Relaxed crystal structures

CdCrF5 (Immm), relaxed in r2SCAN+U+rVV10:
{"group": "Immm", "cell": {"a": 3.801, "b": 6.437, "c": 8.022}, "sites": [["Cd", "2a", 0, 0, 0], ["Cr", "2c", 0.5, 0.5, 0], ["F", "2d", 0.5, 0, 0.5], ["F", "4h", 0, 0.2972, 0.5], ["F", "4i", 0, 0, 0.2652]]}

RbCrF3 (I4/mcm), relaxed in r2SCAN+U+rVV10:
{"group": "I4/mcm", "cell": {"a": 6.095, "c": 8.075}, "sites": [["Rb", "4a", 0, 0, 0.25], ["Cr", "4d", 0, 0.5, 0], ["F", "4b", 0, 0.5, 0.25], ["F", "8h", 0.2283, 0.7283, 0]]}

ScCrF5 (C2/c), relaxed in r2SCAN+U:
{"group": "C2/c", "cell": {"a": 8.296, "b": 7.789, "c": 7.944, "beta": 126.29}, "sites": [["Sc", "4a", 0, 0, 0], ["Cr", "4b", 0, 0.5, 0], ["F", "4e", 0, 0.0413, 0.25], ["F", "8f", 0.3021, -0.0172, 0.1925], ["F", "8f", 0.0189, 0.2533, -0.0252]]}

ScCrF5 (P21/m), relaxed in r2SCAN+U+rVV10:
{"group": "P2_1/m", "cell": {"a": 3.995, "b": 9.732, "c": 5.449, "beta": 104.9}, "sites": [["Cr", "2a", 0, 0, 0], ["Sc", "2e", 0.7564, 0.25, 0.4198], ["F", "2e", 0.2476, 0.25, 0.3879], ["F", "4f", 0.6703, 0.1047, 0.1444], ["F", "4f", 0.8566, 0.105, 0.686]]}

ScCrF5 (C2/c), relaxed in r2SCAN+U+rVV10:
{"group": "C2/c", "cell": {"a": 8.2, "b": 7.165, "c": 6.751, "beta": 109.3}, "sites": [["Cr", "4a", 0, 0, 0], ["Sc", "4e", 0, 0.5539, 0.25], ["F", "4e", 0, 0.8549, 0.25], ["F", "8f", 0.0153, 0.6611, -0.0436], ["F", "8f", 0.2426, 0.059, 0.1454]]}

CrTiF5 (C2/c), relaxed in r2SCAN+U+rVV10:
{"group": "C2/c", "cell": {"a": 8.052, "b": 7.129, "c": 6.602, "beta": 108.41}, "sites": [["Cr", "4a", 0, 0, 0], ["Ti", "4e", 0, 0.553, 0.25], ["F", "4e", 0, 0.8423, 0.25], ["F", "8f", 0.013, 0.6594, -0.0511], ["F", "8f", 0.241, 0.0602, 0.1575]]}

ScCrF5 (C2/c), relaxed in r2SCAN+U:
{"group": "C2/c", "cell": {"a": 8.282, "b": 7.194, "c": 6.779, "beta": 109.99}, "sites": [["Cr", "4a", 0, 0, 0], ["Sc", "4e", 0, 0.5534, 0.25], ["F", "4e", 0, 0.8553, 0.25], ["F", "8f", 0.0127, 0.6607, -0.044], ["F", "8f", 0.2436, 0.0544, 0.1429]]}
